Relaxed structures: Fd-3m NdPt2(110) on Cmce CoGe2(201)

2 cells of NdPt2(110) on 2 of CoGe2(201), with [1-10] along [010]; the film is strained by +2.0% and +0.1% in the plane and −0.7% along its normal. The learned potential PET-MAD placed the film on the substrate, for up to three pairs of terminations. DFT then relaxed up to 6 Å on each side of the interface, with the rest of the substrate held and the rest of the film rigid, and the same atoms of each slab alone.

The interface (24 Co, 48 Ge, 20 Nd and 40 Pt atoms), relaxed in r2SCAN+rVV10:
132
Lattice="5.5821 0 0 0 15.5002 0 0 0 38.4" pbc="T T F"
Ge 1.524 4.345 7.114
Ge 4.315 12.095 7.114
Ge 4.188 0.599 7.34
Ge 1.397 8.349 7.34
Ge 1.392 0.558 7.383
Co 0.046 2.552 7.441
Ge 4.183 8.308 7.383
Co 2.838 10.303 7.441
Co 2.773 6.339 7.541
Co 5.564 14.089 7.541
Ge 4.478 4.684 7.589
Ge 1.687 12.434 7.589
Ge 0.822 6.121 8.905
Ge 3.613 13.871 8.905
Ge 1.428 2.552 9.327
Ge 4.181 2.551 9.298
Co 2.778 4.533 9.333
Ge 1.39 10.301 9.298
Ge 4.219 10.302 9.327
Co 5.569 12.283 9.333
Co 2.792 0.571 9.446
Co 0.001 8.321 9.446
Ge 3.664 6.81 9.652
Ge 0.873 14.56 9.652
Ge 4.705 0.32 10.915
Ge 1.915 8.07 10.915
Co 5.575 6.546 11.209
Co 2.784 14.296 11.209
Co 5.574 2.58 11.3
Ge 1.37 4.576 11.265
Ge 4.173 4.565 11.258
Co 2.783 10.331 11.3
Ge 1.382 12.315 11.258
Ge 4.161 12.326 11.265
Ge 1.907 1.076 11.626
Ge 4.698 8.827 11.626
Ge 0.882 10.079 12.845
Ge 3.676 2.318 12.87
Co 0.022 0.83 13.132
Co 2.794 8.569 13.105
Ge 1.395 6.559 13.202
Ge 4.187 6.571 13.189
Ge 1.442 14.323 13.211
Ge 4.24 14.309 13.191
Co 2.787 4.585 13.3
Co 0.04 12.324 13.286
Ge 3.685 10.821 13.54
Ge 0.865 3.093 13.563
Ge 4.654 4.367 14.773
Ge 1.955 12.07 14.806
Ge 1.28 8.569 15.035
Ge 1.448 0.791 15.136
Ge 4.184 0.803 15.109
Co 2.753 2.834 15.114
Ge 4.084 8.542 15.135
Co 5.553 10.572 15.088
Co 5.555 6.614 15.192
Co 2.864 14.32 15.174
Ge 4.85 12.849 15.545
Ge 1.871 5.097 15.613
Ge 1.117 14.104 16.84
Co 5.41 4.848 16.926
Ge 3.665 6.467 16.923
Co 3.016 12.535 16.934
Co 0.026 0.74 17.007
Ge 4.182 2.768 17.043
Co 2.443 8.521 17.021
Ge 1.314 2.856 17.097
Ge 4.12 10.384 17.053
Ge 1.377 10.678 17.061
Ge 0.675 7.039 17.722
Ge 4.107 14.446 17.826
Pt 1.394 4.705 18.905
Pt 4.23 8.627 18.86
Pt 1.355 12.47 18.88
Pt 4.088 1.2 18.991
Nd 4.219 4.086 19.836
Nd 4.138 11.703 19.829
Nd 1.429 9.474 19.885
Nd 1.346 1.795 20.012
Pt 5.5 14.443 20.169
Pt 2.703 14.504 20.233
Pt 2.861 6.694 20.339
Pt 0.091 6.772 20.277
Pt 4.235 8.721 21.547
Pt 1.34 12.503 21.545
Pt 4.159 0.924 21.592
Pt 1.41 4.731 21.568
Nd 4.177 13.47 22.804
Pt 0.005 2.833 22.896
Pt 2.798 2.844 22.905
Nd 4.206 5.719 22.866
Nd 1.423 7.728 22.86
Pt 0.011 10.596 22.919
Pt 2.799 10.615 22.86
Nd 1.379 15.438 22.863
Pt 4.187 0.913 24.231
Pt 1.395 4.782 24.234
Pt 4.187 8.663 24.231
Pt 1.395 12.532 24.234
Nd 1.4 1.889 25.589
Nd 4.185 3.8 25.591
Pt 2.798 6.718 25.588
Pt 5.581 6.724 25.59
Nd 1.4 9.639 25.589
Nd 4.185 11.55 25.591
Pt 2.798 14.468 25.588
Pt 5.581 14.474 25.59
Pt 4.19 0.929 26.987
Pt 1.399 4.764 26.983
Pt 4.19 8.68 26.987
Pt 1.399 12.514 26.983
Nd 4.197 5.713 28.233
Nd 1.404 7.725 28.234
Nd 4.197 13.463 28.233
Nd 1.404 15.475 28.234
Pt 0.01 2.841 28.384
Pt 2.799 2.854 28.385
Pt 0.01 10.591 28.384
Pt 2.799 10.604 28.385
Pt 4.186 1.194 30.031
Pt 1.397 4.504 30.034
Pt 4.186 8.944 30.031
Pt 1.397 12.254 30.034
Pt 0.008 6.729 30.683
Pt 2.803 6.714 30.682
Pt 0.008 14.479 30.683
Pt 2.803 14.464 30.682
Nd 1.395 1.693 31.165
Nd 4.191 4.015 31.176
Nd 1.395 9.444 31.165
Nd 4.191 11.765 31.176

The strained slab of Fd-3m NdPt2(110) alone (20 Nd and 40 Pt atoms), relaxed in r2SCAN+rVV10:
60
Lattice="5.5821 0 0 0 15.5002 0 0 0 25.92" pbc="T T F"
Nd 4.222 4.355 6.975
Pt 1.432 4.814 7.03
Nd 4.221 12.105 6.975
Pt 1.431 12.564 7.031
Pt 4.222 1.48 7.185
Pt 4.222 9.23 7.185
Nd 1.431 2.074 8.162
Nd 1.431 9.824 8.162
Pt 0.038 6.831 8.358
Pt 2.826 6.832 8.359
Pt 0.038 14.581 8.359
Pt 2.827 14.581 8.359
Pt 1.433 4.836 9.648
Pt 1.433 12.587 9.648
Pt 4.224 0.939 9.711
Pt 4.224 8.689 9.711
Nd 4.224 5.619 10.768
Nd 4.224 13.369 10.768
Pt 0.049 2.847 11.016
Pt 2.819 2.848 11.015
Nd 1.433 7.714 10.963
Pt 0.049 10.597 11.016
Pt 2.819 10.598 11.015
Nd 1.433 15.464 10.963
Pt 4.224 0.924 12.328
Pt 1.433 4.793 12.33
Pt 4.224 8.674 12.328
Pt 1.433 12.543 12.33
Nd 1.438 1.9 13.685
Nd 4.223 3.811 13.688
Pt 0.036 6.735 13.686
Pt 2.836 6.729 13.684
Nd 1.438 9.65 13.685
Nd 4.223 11.561 13.688
Pt 0.036 14.485 13.686
Pt 2.836 14.479 13.684
Pt 4.227 0.94 15.083
Pt 1.436 4.775 15.079
Pt 4.227 8.691 15.083
Pt 1.436 12.525 15.079
Nd 4.234 5.724 16.329
Nd 1.442 7.736 16.331
Nd 4.234 13.474 16.329
Nd 1.442 15.486 16.331
Pt 0.048 2.852 16.48
Pt 2.836 2.865 16.481
Pt 0.048 10.603 16.48
Pt 2.836 10.616 16.481
Pt 4.224 1.205 18.128
Pt 1.434 4.514 18.13
Pt 4.224 8.955 18.128
Pt 1.434 12.265 18.13
Pt 0.045 6.74 18.779
Pt 2.841 6.725 18.778
Pt 0.045 14.49 18.779
Pt 2.841 14.476 18.778
Nd 1.433 1.704 19.261
Nd 4.229 4.026 19.272
Nd 1.433 9.455 19.261
Nd 4.229 11.776 19.272

The interface (24 Co, 48 Ge, 20 Nd and 40 Pt atoms), relaxed in r2SCAN+rVV10:
132
Lattice="5.5821 0 0 0 15.5002 0 0 0 38.4" pbc="T T F"
Ge 1.524 4.345 6.815
Ge 4.315 12.095 6.815
Ge 4.188 0.599 7.041
Ge 1.397 8.349 7.041
Ge 1.392 0.558 7.084
Co 0.046 2.552 7.142
Ge 4.183 8.308 7.084
Co 2.838 10.303 7.142
Co 2.773 6.339 7.242
Co 5.564 14.089 7.242
Ge 4.478 4.684 7.29
Ge 1.687 12.434 7.29
Ge 0.822 6.121 8.606
Ge 3.613 13.871 8.606
Ge 1.428 2.552 9.028
Ge 4.181 2.551 8.999
Co 2.778 4.533 9.034
Ge 1.39 10.301 8.999
Ge 4.219 10.302 9.028
Co 5.569 12.283 9.034
Co 2.792 0.571 9.147
Co 0.001 8.321 9.147
Ge 3.664 6.81 9.353
Ge 0.873 14.56 9.353
Ge 4.705 0.32 10.616
Ge 1.915 8.07 10.616
Co 5.575 6.546 10.91
Co 2.784 14.296 10.91
Co 5.574 2.58 11.001
Ge 1.37 4.576 10.966
Ge 4.173 4.565 10.959
Co 2.783 10.331 11.001
Ge 1.382 12.315 10.959
Ge 4.161 12.326 10.966
Ge 1.907 1.076 11.327
Ge 4.698 8.827 11.327
Ge 3.672 2.352 12.52
Ge 0.904 10.066 12.583
Co 0.008 0.829 12.825
Ge 1.376 6.61 12.913
Ge 4.189 6.585 12.894
Co 2.797 8.608 12.924
Ge 1.423 14.317 12.882
Ge 4.212 14.301 12.882
Co 2.771 4.628 13.019
Co 0.036 12.336 13.036
Ge 0.848 3.088 13.224
Ge 3.712 10.862 13.228
Ge 4.681 4.381 14.454
Ge 1.95 12.098 14.463
Ge 4.146 0.807 14.744
Co 2.757 2.835 14.73
Ge 1.355 0.727 14.828
Ge 4.313 8.619 14.759
Co 0.09 10.525 14.82
Co 5.512 6.586 14.941
Co 2.822 14.366 14.855
Ge 1.48 8.459 15.085
Ge 1.888 5.12 15.241
Ge 4.816 12.839 15.295
Ge 1.377 2.583 16.641
Ge 4.243 2.728 16.585
Co 0.066 4.576 16.62
Co 2.848 12.569 16.557
Ge 3.982 6.737 16.71
Co 5.455 0.657 16.762
Ge 1.399 10.722 16.848
Ge 4.29 10.691 16.835
Ge 0.995 14.052 16.767
Co 1.684 6.76 16.853
Ge 3.642 14.693 17.186
Pt 2.877 8.947 17.939
Pt 2.937 1.51 18.272
Ge 0.141 5.715 18.504
Nd 2.893 4.587 18.77
Pt 1.368 14.96 19.232
Nd 2.834 12.22 19.285
Nd 0.094 2.326 19.395
Nd 0.078 9.95 19.505
Pt 4.242 14.948 19.634
Pt 1.536 7.3 19.668
Pt 4.227 7.273 19.667
Pt 0.12 12.967 20.74
Pt 2.877 9.308 20.782
Pt 2.685 1.312 20.918
Pt 0.054 5.122 20.851
Nd 2.844 6.086 22.114
Nd 2.826 13.971 22.147
Nd 0.028 0.384 22.181
Pt 4.204 3.243 22.169
Pt 1.426 3.279 22.239
Nd 0.05 8.122 22.234
Pt 1.456 11.102 22.202
Pt 4.254 11.12 22.197
Pt 2.839 9.124 23.48
Pt 0.05 13.011 23.542
Pt 2.832 1.38 23.563
Pt 0.019 5.235 23.558
Nd 0.04 2.362 24.872
Nd 2.837 4.274 24.869
Pt 1.435 7.189 24.87
Pt 4.234 7.195 24.868
Nd 0.04 10.112 24.872
Nd 2.837 12.024 24.869
Pt 1.435 14.939 24.87
Pt 4.234 14.945 24.868
Pt 2.834 1.415 26.198
Pt 2.834 9.165 26.198
Pt 0.043 5.269 26.306
Pt 0.043 13.019 26.306
Nd 0.042 0.434 27.571
Nd 2.831 6.126 27.594
Nd 0.042 8.184 27.571
Nd 2.831 13.876 27.594
Pt 1.438 3.323 27.652
Pt 4.234 3.322 27.654
Pt 1.438 11.073 27.652
Pt 4.234 11.072 27.654
Pt 2.839 1.361 28.882
Pt 2.839 9.111 28.882
Pt 0.045 4.911 29.377
Pt 0.045 12.661 29.377
Pt 1.421 7.134 30.085
Pt 4.253 7.133 30.084
Pt 1.421 14.884 30.085
Pt 4.253 14.883 30.084
Nd 0.038 2.1 30.701
Nd 2.83 4.506 30.685
Nd 0.038 9.85 30.701
Nd 2.83 12.256 30.685
Pt 2.83 1.708 31.465
Pt 2.83 9.458 31.465

The strained slab of Fd-3m NdPt2(110) alone (20 Nd and 40 Pt atoms), relaxed in r2SCAN+rVV10:
60
Lattice="5.5821 0 0 0 15.5002 0 0 0 26.88" pbc="T T F"
Pt 2.828 1.73 6.912
Pt 2.828 9.48 6.912
Nd 0.036 2.137 7.865
Nd 0.037 9.887 7.864
Nd 2.828 4.368 7.987
Nd 2.828 12.118 7.987
Pt 1.417 7.155 8.333
Pt 4.24 7.155 8.333
Pt 1.417 14.905 8.333
Pt 4.24 14.905 8.333
Pt 0.037 4.982 9.111
Pt 0.037 12.732 9.11
Pt 2.829 1.377 9.479
Pt 2.828 9.128 9.479
Pt 1.433 3.32 10.743
Pt 4.229 3.315 10.744
Pt 1.432 11.069 10.744
Pt 4.229 11.066 10.744
Nd 0.038 0.435 10.796
Nd 2.83 6.204 10.801
Nd 0.038 8.186 10.796
Nd 2.83 13.954 10.802
Pt 2.827 1.403 12.123
Pt 0.038 5.284 12.058
Pt 2.827 9.153 12.123
Pt 0.038 13.034 12.058
Pt 4.231 7.207 13.449
Pt 4.231 14.957 13.449
Nd 0.036 2.374 13.453
Nd 2.833 4.285 13.45
Pt 1.432 7.2 13.451
Nd 0.036 10.124 13.453
Nd 2.833 12.036 13.45
Pt 1.432 14.951 13.451
Pt 2.83 1.427 14.78
Pt 2.83 9.177 14.78
Pt 0.04 5.28 14.887
Pt 0.04 13.031 14.887
Nd 0.039 0.445 16.152
Pt 1.435 3.334 16.234
Pt 4.231 3.334 16.236
Nd 2.828 6.137 16.175
Nd 0.039 8.195 16.152
Pt 1.435 11.085 16.234
Pt 4.231 11.084 16.236
Nd 2.828 13.888 16.175
Pt 2.835 1.373 17.464
Pt 2.835 9.123 17.464
Pt 0.041 4.923 17.958
Pt 0.041 12.673 17.958
Pt 1.417 7.146 18.667
Pt 4.25 7.144 18.666
Pt 1.417 14.896 18.667
Pt 4.25 14.895 18.666
Nd 0.035 2.112 19.282
Nd 2.827 4.517 19.266
Nd 0.035 9.862 19.282
Nd 2.827 12.267 19.266
Pt 2.826 1.72 20.046
Pt 2.826 9.47 20.046

The interface (24 Co, 48 Ge, 20 Nd and 40 Pt atoms), relaxed in r2SCAN+rVV10:
132
Lattice="5.5821 0 0 0 15.5002 0 0 0 38.4" pbc="T T F"
Ge 1.524 4.345 7.029
Ge 4.315 12.095 7.029
Ge 1.392 0.558 7.298
Ge 4.188 0.599 7.255
Ge 1.397 8.349 7.255
Ge 4.183 8.308 7.298
Co 0.046 2.552 7.356
Co 2.838 10.303 7.356
Ge 4.478 4.684 7.504
Co 2.773 6.339 7.456
Ge 1.687 12.434 7.504
Co 5.564 14.089 7.456
Ge 0.822 6.121 8.82
Ge 3.613 13.871 8.82
Ge 1.428 2.552 9.242
Ge 4.181 2.551 9.213
Co 2.778 4.533 9.248
Ge 1.39 10.301 9.213
Ge 4.219 10.302 9.242
Co 5.569 12.283 9.248
Co 2.792 0.571 9.361
Co 0.001 8.321 9.361
Ge 3.664 6.81 9.567
Ge 0.873 14.56 9.567
Ge 4.705 0.32 10.83
Ge 1.915 8.07 10.83
Co 5.575 6.546 11.124
Co 2.784 14.296 11.124
Co 5.574 2.58 11.215
Ge 1.37 4.576 11.18
Ge 4.173 4.565 11.173
Co 2.783 10.331 11.215
Ge 1.382 12.315 11.173
Ge 4.161 12.326 11.18
Ge 1.907 1.076 11.541
Ge 4.698 8.827 11.541
Ge 3.678 2.326 12.761
Ge 0.879 10.072 12.781
Co 2.8 8.59 13.02
Co 0.009 0.824 13.055
Ge 1.428 6.568 13.09
Ge 4.187 6.568 13.072
Ge 1.412 14.312 13.115
Ge 4.22 14.307 13.112
Co 2.801 4.571 13.216
Co 0.01 12.298 13.202
Ge 0.882 3.073 13.487
Ge 3.66 10.837 13.468
Ge 4.682 4.336 14.725
Ge 1.915 12.105 14.743
Ge 4.192 0.854 15.026
Co 2.776 2.845 15.039
Co 5.575 6.604 15.021
Ge 1.337 8.564 14.995
Ge 4.157 8.581 14.983
Ge 1.423 0.813 15.064
Co 5.554 10.589 15.066
Co 2.826 14.308 15.089
Ge 1.83 5.089 15.506
Ge 4.742 12.804 15.481
Ge 3.737 6.435 16.459
Ge 1.034 14.151 16.716
Co 2.653 8.466 16.9
Co 0.06 0.832 16.998
Ge 1.41 2.823 17.038
Ge 4.171 2.836 17
Co 5.531 4.906 16.958
Ge 4.007 10.383 16.953
Ge 1.457 10.534 17.025
Co 2.857 12.576 17.018
Ge 4.016 14.755 17.197
Ge 0.166 7.103 18.029
Nd 5.297 12.031 19.008
Pt 3.983 1.249 19.064
Pt 4.199 8.985 19.087
Nd 2.8 6.126 19.197
Pt 1.372 9.031 19.155
Pt 1.231 1.361 19.28
Nd 5.549 4.017 19.473
Nd 2.428 14.056 19.497
Pt 2.717 10.925 20.519
Pt 2.792 3.208 20.582
Pt 5.511 7.047 20.575
Pt 5.359 14.905 20.559
Nd 5.478 10.023 21.816
Nd 2.699 8.118 21.878
Pt 1.218 12.854 21.898
Pt 4.038 12.917 21.896
Nd 2.704 0.392 22.015
Nd 5.497 2.181 21.988
Pt 1.345 5.171 21.953
Pt 4.109 5.181 21.968
Pt 2.71 3.262 23.302
Pt 5.508 7.112 23.282
Pt 2.691 11.005 23.275
Pt 5.487 14.805 23.283
Pt 1.313 1.283 24.609
Pt 4.096 1.289 24.611
Nd 5.498 4.204 24.61
Nd 2.701 6.116 24.613
Pt 1.313 9.033 24.609
Pt 4.096 9.039 24.611
Nd 5.498 11.954 24.61
Nd 2.701 13.866 24.613
Pt 2.702 3.222 25.974
Pt 5.493 7.103 25.971
Pt 2.702 10.972 25.974
Pt 5.493 14.853 25.971
Pt 1.307 5.164 27.334
Pt 4.102 5.163 27.335
Pt 1.307 12.914 27.334
Pt 4.102 12.913 27.335
Nd 2.698 0.236 27.415
Nd 5.489 2.339 27.418
Nd 2.698 7.986 27.415
Nd 5.489 10.089 27.418
Pt 2.703 3.249 28.652
Pt 5.496 7.074 28.661
Pt 2.703 11 28.652
Pt 5.496 14.824 28.661
Pt 1.306 1.294 29.976
Pt 4.094 1.29 29.976
Pt 1.306 9.044 29.976
Pt 4.094 9.04 29.976
Nd 5.489 3.97 30.755
Nd 2.698 6.37 30.759
Nd 5.489 11.72 30.755
Nd 2.698 14.12 30.759
Pt 2.701 3.453 31.251
Pt 5.49 6.895 31.258
Pt 2.701 11.203 31.251
Pt 5.49 14.645 31.258

The strained slab of Fd-3m NdPt2(110) alone (20 Nd and 40 Pt atoms), relaxed in r2SCAN+rVV10:
60
Lattice="5.5821 0 0 0 15.5002 0 0 0 25.6" pbc="T T F"
Nd 5.499 4.034 6.928
Nd 2.708 6.315 6.925
Nd 5.499 11.784 6.928
Nd 2.708 14.065 6.925
Pt 1.315 1.296 7.275
Pt 4.105 1.301 7.275
Pt 1.313 9.048 7.274
Pt 4.104 9.048 7.275
Pt 2.707 3.458 8.004
Pt 5.5 6.889 8.003
Pt 2.708 11.207 8.005
Pt 5.498 14.639 8.004
Pt 1.319 5.179 9.566
Pt 4.11 5.169 9.564
Pt 1.32 12.93 9.565
Pt 4.112 12.918 9.565
Nd 2.713 0.327 9.691
Nd 5.504 2.267 9.691
Nd 2.712 8.077 9.691
Nd 5.503 10.017 9.692
Pt 2.71 3.246 10.902
Pt 5.498 7.103 10.902
Pt 2.709 10.996 10.902
Pt 5.499 14.853 10.902
Pt 1.321 1.295 12.269
Pt 4.104 1.301 12.271
Nd 5.505 4.216 12.27
Nd 2.708 6.127 12.273
Pt 1.321 9.045 12.269
Pt 4.104 9.051 12.271
Nd 5.505 11.966 12.27
Nd 2.708 13.878 12.273
Pt 2.709 3.234 13.634
Pt 5.5 7.115 13.631
Pt 2.709 10.984 13.634
Pt 5.5 14.865 13.631
Pt 1.314 5.175 14.994
Pt 4.109 5.175 14.995
Pt 1.314 12.925 14.994
Pt 4.109 12.925 14.995
Nd 2.705 0.248 15.075
Nd 5.496 2.351 15.078
Nd 2.705 7.998 15.075
Nd 5.496 10.101 15.078
Pt 2.711 3.261 16.312
Pt 5.503 7.086 16.321
Pt 2.711 11.011 16.312
Pt 5.503 14.836 16.321
Pt 1.313 1.306 17.636
Pt 4.101 1.302 17.636
Pt 1.313 9.056 17.636
Pt 4.101 9.052 17.636
Nd 5.496 3.982 18.416
Nd 2.705 6.382 18.42
Nd 5.496 11.732 18.416
Nd 2.705 14.132 18.42
Pt 2.708 3.465 18.911
Pt 5.497 6.907 18.918
Pt 2.708 11.215 18.911
Pt 5.497 14.657 18.918
